Relaxed structures: Li2HfBr6

One point defect at a time was put into Li2HfBr6: Li vacancy; Br vacancy; F interstitial. The perfect cell has 27 atoms. Its lattice was held, and the atoms relaxed.

A neutral Li vacancy in Li2HfBr6 (P-31m), 27-atom cell, spin-polarized, relaxed in rev-vdW-DF2 (VASP):
{"group": "R32", "cell": {"a": 11.503, "c": 18.731}, "sites": [["Br", "18f", 0.105, 0.5601, 0.0852], ["Br", "18f", 0.1067, 0.8815, 0.0858], ["Br", "18f", 0.107, 0.5572, 0.4195], ["Hf", "9e", 0, 0.6675, 0.5], ["Li", "6c", 0, 0, 0.1675], ["Li", "9e", 0, 0.33, 0.5]]}

A neutral Br vacancy in Li2HfBr6 (P-31m), 27-atom cell, spin-polarized, relaxed in rev-vdW-DF2 (VASP):
26
Lattice="6.6415 0 6.2437 -3.3207 5.7517 6.2437 -3.3207 -5.7517 6.2437" pbc="T T T"
Br 4.288 0 4.499
Br 1.102 -1.822 4.662
Br 1.102 1.822 4.662
Br -2.152 0 4.75
Br -2.19 -3.943 4.859
Br -2.19 3.943 4.859
Hf 6.276 0 5.974
Li 0.176 -3.658 6.137
Li 0.176 3.658 6.137
Li 3.234 -1.999 6.314
Li -3.305 -1.892 6.287
Hf -0.003 0 6.251
Li -3.305 1.892 6.287
Li 3.234 1.999 6.314
Br 2.181 0 7.734
Br -1.027 -1.89 7.764
Br -1.027 1.89 7.764
Br 1.077 -1.864 11.013
Br 1.077 1.864 11.013
Br -2.181 0 11.074
Hf 0.034 0 12.531
Br 2.296 -3.96 13.98
Br 2.296 3.96 13.98
Br -1.09 -1.861 14.053
Br 2.155 0 14.067
Br -1.09 1.861 14.053

A neutral F interstitial in Li2HfBr6 (P-31m), 27-atom cell, spin-polarized, relaxed in rev-vdW-DF2 (VASP):
28
Lattice="6.6415 0 6.2437 -3.3207 5.7517 6.2437 -3.3207 -5.7517 6.2437" pbc="T T T"
Br -2.096 4.018 4.785
Br -2.054 -0.127 4.888
Br 4.548 -0.039 4.851
Br 1.111 1.803 4.85
Br 1.041 -1.99 5.024
Hf -3.108 -5.54 6.241
F -1.87 -3.881 6.323
Li 3.477 -1.853 6.32
Li 3.361 1.834 6.328
Li -3.242 1.998 6.286
Hf 0.065 -0.01 6.421
Li 0.065 3.822 6.399
Li -2.96 -2.12 6.514
Li -0.09 -3.874 6.853
Br 2.23 0.006 7.893
Br -1.035 1.872 7.858
Br -1.151 5.476 8.04
Br -0.97 -1.681 8.153
Br 3.931 -3.961 10.169
Br 1.103 -1.932 10.979
Br 1.134 1.82 11.019
Br -2.13 0.084 11.188
Hf 0.143 -0.123 12.46
Br 2.248 -0.051 13.975
Br -0.955 1.846 14.031
Br 2.382 3.997 13.951
Br 2.209 -3.907 14.085
Br -0.958 -1.844 14.087
